Relaxed structures from a DFT study of the gas-phase insertion GaF3 + SiH2 → Ga(SiH2F)F2

They can include metastable forms and fragments. Learned potentials proposed many of the starting structures.

A free molecule (3 F, 1 Ga, 2 H and 1 Si atoms, singlet), relaxed in ωB97X-D3(BJ):
7
pbc="F F F"
Ga 1.029 0.79 -0.035
F 1.631 1.777 1.277
F 2.009 0.992 -1.476
F -1.428 -0.724 1.51
Si -0.861 -0.664 0.011
H -0.46 -2.028 -0.404
H -1.921 -0.143 -0.883
